Relaxed structures: Ge/GaAs0.6875Sb0.3125 on In0.3125Al0.25Ga0.4375As(110)

Each layer is strained to the substrate's lattice, and an alloy is one quasirandom cell.

Bulk GaAs0.6875Sb0.3125, strained in its (110) plane (11 As, 16 Ga and 5 Sb atoms), relaxed in r2SCAN+rVV10:
32
Lattice="8.1897 0 0 0 11.582 0 0 0 8.205" pbc="T T T"
Ga 4.01 0.077 1.031
Ga 0 5.741 1.03
Ga 0.091 0.018 1.135
As 2.049 4.341 1.053
As 6.139 4.342 1.054
Ga 4.095 5.691 1.124
As 2.049 10.132 1.068
Sb 6.144 10.129 1.059
As 0.015 1.534 3.05
Ga 2.058 8.586 2.999
As 4.078 1.523 3.062
Ga 2.039 2.925 3.074
Ga 6.148 2.904 3.06
As 0.016 7.157 3.061
As 4.076 7.157 3.059
Ga 6.129 8.5 3.073
Ga 8.189 0.111 5.008
Ga 4.08 5.716 5.027
Ga 4.089 0.165 5.131
As 2.05 4.341 5.097
As 6.139 4.343 5.098
Ga 0.017 5.761 5.123
Sb 2.046 10.137 5.104
Sb 6.138 10.134 5.092
Sb 0.01 1.512 7.194
As 4.074 1.531 7.199
Ga 2.127 3.016 7.178
Ga 6.053 2.995 7.194
As 0.027 7.158 7.196
Sb 4.083 7.173 7.193
Ga 6.249 8.606 7.179
Ga 1.958 8.692 7.276

A superlattice of the two layers (22 As, 32 Ga, 64 Ge and 10 Sb atoms), relaxed in r2SCAN:
128
Lattice="8.1897 0 0 0 11.582 0 0 0 32.2505" pbc="T T T"
Ge 4.095 0.019 0.963
Ge 2.058 4.382 0.984
Ge 6.13 4.384 0.98
Ge 0 5.79 1.009
Ge 2.036 10.17 0.989
Ge 6.151 10.168 1.004
Ge 8.187 11.564 1.109
Ge 4.094 5.758 1.155
Ge 4.094 1.517 2.944
Ge 8.189 1.519 3.018
Ge 2.04 2.936 2.974
Ge 6.148 2.937 2.972
Ge 4.093 7.331 3.03
Ge 8.188 7.329 2.954
Ge 2.053 8.752 3
Ge 6.133 8.752 3.007
Ge 4.093 0.045 4.942
Ge 8.189 5.836 4.934
Ge 8.188 0.043 4.988
Ge 2.047 4.405 4.958
Ge 6.139 4.406 4.959
Ge 4.092 5.834 4.981
Ge 2.045 10.203 4.985
Ge 6.141 10.203 4.984
Ge 4.092 1.518 6.931
Ge 2.044 2.944 6.947
Ge 8.188 7.299 6.93
Ge 6.139 8.725 6.949
Ge 8.189 1.517 6.958
Ge 6.142 2.944 6.951
Ge 4.093 7.298 6.959
Ge 2.047 8.728 6.96
Ge 4.094 0.045 8.918
Ge 8.187 0.043 8.931
Ge 2.046 4.405 8.935
Ge 6.14 4.407 8.941
Ge 4.092 5.833 8.935
Ge 8.189 5.834 8.921
Ge 2.045 10.198 8.94
Ge 6.141 10.2 8.916
Ge 4.096 1.507 10.912
Ge 8.185 1.507 10.911
Ge 2.045 2.928 10.915
Ge 6.142 2.938 10.93
Ge 4.097 7.305 10.905
Ge 8.185 7.305 10.904
Ge 2.047 8.73 10.925
Ge 6.14 8.738 10.891
Ge 4.094 0.055 12.911
Ge 8.189 0.055 12.897
Ge 2.047 4.421 12.879
Ge 6.141 4.414 12.918
Ge 0.007 5.838 12.889
Ge 4.087 5.838 12.878
Ge 2.046 10.214 12.901
Ge 6.142 10.207 12.863
Ge 6.141 8.622 14.737
Ge 2.045 2.923 14.835
Ge 2.048 8.699 14.848
Ge 0.023 1.488 14.9
Ge 4.072 1.489 14.928
Ge 6.144 2.885 14.874
Ge 0.012 7.248 14.907
Ge 4.082 7.249 14.882
Ga 4.096 5.734 16.807
Ga 0.098 0.034 16.859
Ga 4.003 0.043 16.911
As 2.05 4.315 16.881
As 6.141 4.312 16.893
Ga 0 5.739 16.858
As 2.05 10.085 16.906
Sb 6.144 10.098 16.891
As 0.018 1.482 18.845
Ga 2.054 8.51 18.822
As 4.079 1.47 18.938
Ga 2.047 2.879 18.906
Ga 6.144 2.855 18.897
As 0.017 7.08 18.928
As 4.077 7.076 18.853
Ga 6.135 8.421 18.883
Ga 0 0.059 20.805
Ga 4.085 5.659 20.844
As 2.053 4.289 20.929
As 6.142 4.287 20.932
Sb 2.048 10.084 20.912
Sb 6.139 10.078 20.897
Ga 4.09 0.11 20.985
Ga 0.018 5.701 20.977
Sb 0.01 1.446 23.006
As 4.077 1.473 23.042
Ga 6.057 2.933 23.017
Ga 2.126 2.953 23.001
As 0.028 7.106 23.034
Sb 4.087 7.128 23.006
Ga 6.257 8.559 22.998
Ga 1.956 8.639 23.087
Ga 4.013 0.018 25.064
As 2.051 4.29 25.07
As 6.141 4.289 25.069
Ga 4.097 5.642 25.143
Ga 0.002 5.686 25.063
As 2.052 10.075 25.083
Sb 6.146 10.069 25.098
Ga 0.094 11.542 25.161
Ga 2.059 8.533 27.012
As 0.021 1.481 27.073
As 4.077 1.469 27.081
Ga 6.148 2.846 27.061
Ga 2.044 2.88 27.088
As 0.02 7.102 27.088
As 4.075 7.099 27.091
Ga 6.131 8.44 27.119
Ga 0 0.046 29.026
Ga 4.094 0.096 29.132
As 2.051 4.28 29.118
As 6.139 4.28 29.087
Ga 0.008 5.7 29.138
Ga 4.087 5.656 29.064
Sb 2.049 10.072 29.115
Sb 6.142 10.068 29.149
As 4.097 1.483 31.179
Sb 8.186 1.489 31.2
Ga 2.141 2.991 31.225
Ga 6.046 3.002 31.21
Sb 4.098 7.181 31.212
As 8.189 7.153 31.191
Ga 1.943 8.668 31.32
Ga 6.249 8.669 31.345
